Relaxed structures: P4/mmm CoPt(001) on Pnma NiSi(001)

7 cells of CoPt(001) on 3 of NiSi(001), with [120] along [1-10]; the film is strained by +4.7% and −2.5% in the plane and −1.2% along its normal. The learned potential PET-MAD placed the film on the substrate, for up to three pairs of terminations. DFT then relaxed up to 6 Å on each side of the interface, with the rest of the substrate held and the rest of the film rigid, and the same atoms of each slab alone.

The strained slab of P4/mmm CoPt(001) alone (28 Co and 28 Pt atoms), relaxed in r2SCAN+rVV10:
56
Lattice="3.3285 5.109 0 -6.657 5.109 0 0 0 25.92" pbc="T T F"
Co -2.459 2.729 6.59
Co -0.081 4.189 6.59
Co -3.885 4.919 6.59
Co 2.296 5.649 6.59
Co -1.508 6.379 6.59
Co -5.312 7.109 6.59
Co -2.934 8.568 6.59
Pt -0.557 2.365 8.375
Pt 1.821 3.824 8.375
Pt -1.983 4.554 8.375
Pt -5.787 5.284 8.375
Pt 0.394 6.014 8.375
Pt -3.41 6.744 8.375
Pt -1.032 8.203 8.375
Co -2.459 2.729 10.205
Co -0.081 4.189 10.205
Co -3.885 4.919 10.205
Co 2.296 5.649 10.205
Co -1.508 6.379 10.205
Co -5.312 7.109 10.205
Co -2.934 8.568 10.205
Pt -0.557 2.365 12.043
Pt 1.821 3.824 12.043
Pt -1.983 4.554 12.043
Pt -5.787 5.284 12.043
Pt 0.394 6.014 12.043
Pt -3.41 6.744 12.043
Pt -1.032 8.203 12.043
Co -2.459 2.729 13.877
Co -0.081 4.189 13.877
Co -3.885 4.919 13.877
Co 2.296 5.649 13.877
Co -1.508 6.379 13.877
Co -5.312 7.109 13.877
Co -2.934 8.568 13.877
Pt -0.557 2.365 15.71
Pt 1.821 3.824 15.71
Pt -1.983 4.554 15.71
Pt -5.787 5.284 15.71
Pt 0.394 6.014 15.71
Pt -3.41 6.744 15.71
Pt -1.032 8.203 15.71
Co -2.459 2.729 17.543
Co -0.081 4.189 17.543
Co -3.885 4.919 17.543
Co 2.296 5.649 17.543
Co -1.508 6.379 17.543
Co -5.312 7.109 17.543
Co -2.934 8.568 17.543
Pt -0.557 2.365 19.376
Pt 1.821 3.824 19.376
Pt -1.983 4.554 19.376
Pt -5.787 5.284 19.376
Pt 0.394 6.014 19.376
Pt -3.41 6.744 19.376
Pt -1.032 8.203 19.376

The interface (28 Co, 30 Ni, 28 Pt and 30 Si atoms), relaxed in r2SCAN+rVV10:
116
Lattice="3.3285 5.109 0 -6.657 5.109 0 0 0 40.32" pbc="T T F"
Si -0.831 0.936 6.63
Si -4.159 6.045 6.63
Si -0.831 6.045 6.63
Ni -2.497 2.421 7.047
Ni 0.832 2.421 7.047
Ni -2.497 7.53 7.047
Ni -5.824 5.022 7.71
Ni -2.496 5.022 7.71
Ni 0.833 5.022 7.71
Si -4.161 3.463 8.185
Si -0.832 3.463 8.185
Si -4.161 8.572 8.185
Si 0.832 1.612 9.202
Si -2.496 6.721 9.202
Si 0.832 6.721 9.202
Ni -4.161 5.133 9.757
Ni -0.832 5.133 9.757
Ni 2.496 5.133 9.757
Ni -0.832 2.599 10.418
Ni -4.161 7.708 10.418
Ni -0.832 7.708 10.418
Si -2.496 4.193 11.014
Si 0.833 4.193 11.014
Si -2.496 9.302 11.014
Si -0.832 0.914 11.929
Si -4.161 6.023 11.929
Si -0.832 6.023 11.929
Ni -2.496 2.513 12.518
Ni 0.832 2.513 12.518
Ni -2.496 7.622 12.518
Ni -5.825 5.068 13.2
Ni -2.496 5.068 13.2
Ni 0.832 5.068 13.2
Si -4.161 3.469 13.789
Si -0.832 3.469 13.789
Si -4.161 8.578 13.789
Si 0.841 1.63 14.711
Si -2.504 6.741 14.702
Si 0.82 6.752 14.728
Ni -4.162 5.119 15.314
Ni 2.482 5.146 15.301
Ni -0.848 5.152 15.296
Ni -0.806 2.593 15.964
Ni -4.148 7.679 15.952
Ni -0.873 7.689 15.985
Si -2.474 4.149 16.591
Si 0.8 4.229 16.606
Si -2.53 9.292 16.621
Si -0.852 0.893 17.479
Si -4.132 5.931 17.497
Si -0.975 6.086 17.583
Ni 0.967 2.443 17.937
Ni -2.479 2.478 18.056
Ni -2.717 7.647 18.135
Ni -2.56 4.946 18.725
Ni 0.717 5.169 18.708
Ni -5.817 5.069 18.777
Si -4.241 3.258 19.333
Si 2.24 3.669 19.337
Si -0.597 2.45 19.489
Pt -1.435 6.314 20.615
Pt -5.262 7.046 20.794
Pt -2.448 2.696 20.854
Pt 2.344 5.585 20.868
Pt -0.041 4.168 21.021
Pt -3.819 4.942 20.988
Pt -2.814 8.51 20.99
Co 1.875 3.724 22.747
Co -1.947 4.539 22.723
Co 0.451 6.039 22.735
Co -3.267 6.709 22.745
Co -0.518 2.28 22.752
Co -5.759 5.272 22.759
Co -0.933 8.116 22.758
Pt -0.026 4.138 24.545
Pt -2.388 2.701 24.588
Pt -3.825 4.882 24.577
Pt 2.34 5.594 24.593
Pt -1.44 6.329 24.618
Pt -5.25 7.068 24.583
Pt -2.869 8.521 24.568
Co -0.493 2.319 26.404
Co 1.884 3.779 26.404
Co -1.92 4.509 26.404
Co -5.724 5.239 26.404
Co 0.458 5.969 26.404
Co -3.346 6.699 26.404
Co -0.969 8.158 26.404
Pt -2.396 2.684 28.237
Pt -0.018 4.144 28.237
Pt -3.822 4.874 28.237
Pt 2.36 5.604 28.237
Pt -1.445 6.334 28.237
Pt -5.248 7.064 28.237
Pt -2.871 8.523 28.237
Co -0.493 2.319 30.07
Co 1.884 3.779 30.07
Co -1.92 4.509 30.07
Co -5.724 5.239 30.07
Co 0.458 5.969 30.07
Co -3.346 6.699 30.07
Co -0.969 8.158 30.07
Pt -2.396 2.684 31.904
Pt -0.018 4.144 31.904
Pt -3.822 4.874 31.904
Pt 2.36 5.604 31.904
Pt -1.445 6.334 31.904
Pt -5.248 7.064 31.904
Pt -2.871 8.523 31.904
Co -0.493 2.319 33.737
Co 1.884 3.779 33.737
Co -1.92 4.509 33.737
Co -5.724 5.239 33.737
Co 0.458 5.969 33.737
Co -3.346 6.699 33.737
Co -0.969 8.158 33.737

The strained slab of P4/mmm CoPt(001) alone (28 Co and 28 Pt atoms), relaxed in r2SCAN+rVV10:
56
Lattice="3.3285 5.109 0 -6.657 5.109 0 0 0 25.92" pbc="T T F"
Pt -2.414 2.671 6.61
Pt -0.036 4.13 6.61
Pt -3.84 4.86 6.61
Pt 2.341 5.59 6.61
Pt -1.463 6.32 6.61
Pt -5.267 7.05 6.61
Pt -2.889 8.509 6.61
Co -0.512 2.306 8.343
Co 1.866 3.765 8.343
Co -1.938 4.495 8.343
Co -5.742 5.225 8.343
Co 0.439 5.955 8.343
Co -3.365 6.685 8.343
Co -0.987 8.144 8.343
Pt -2.414 2.671 10.24
Pt -0.037 4.13 10.24
Pt -3.841 4.86 10.24
Pt 2.341 5.59 10.24
Pt -1.463 6.32 10.24
Pt -5.267 7.05 10.24
Pt -2.889 8.509 10.24
Co -0.512 2.306 12.043
Co 1.865 3.765 12.043
Co -1.939 4.495 12.043
Co -5.743 5.225 12.043
Co 0.439 5.955 12.043
Co -3.365 6.685 12.043
Co -0.988 8.144 12.043
Pt -2.414 2.671 13.877
Pt -0.037 4.13 13.877
Pt -3.841 4.86 13.877
Pt 2.341 5.59 13.877
Pt -1.463 6.32 13.877
Pt -5.267 7.05 13.877
Pt -2.89 8.509 13.877
Co -0.512 2.306 15.71
Co 1.865 3.765 15.71
Co -1.939 4.495 15.71
Co -5.743 5.225 15.71
Co 0.439 5.955 15.71
Co -3.365 6.685 15.71
Co -0.988 8.144 15.71
Pt -2.414 2.671 17.543
Pt -0.037 4.13 17.543
Pt -3.841 4.86 17.543
Pt 2.341 5.59 17.543
Pt -1.463 6.32 17.543
Pt -5.267 7.05 17.543
Pt -2.89 8.509 17.543
Co -0.512 2.306 19.376
Co 1.865 3.765 19.376
Co -1.939 4.495 19.376
Co -5.743 5.225 19.376
Co 0.439 5.955 19.376
Co -3.365 6.685 19.376
Co -0.988 8.144 19.376
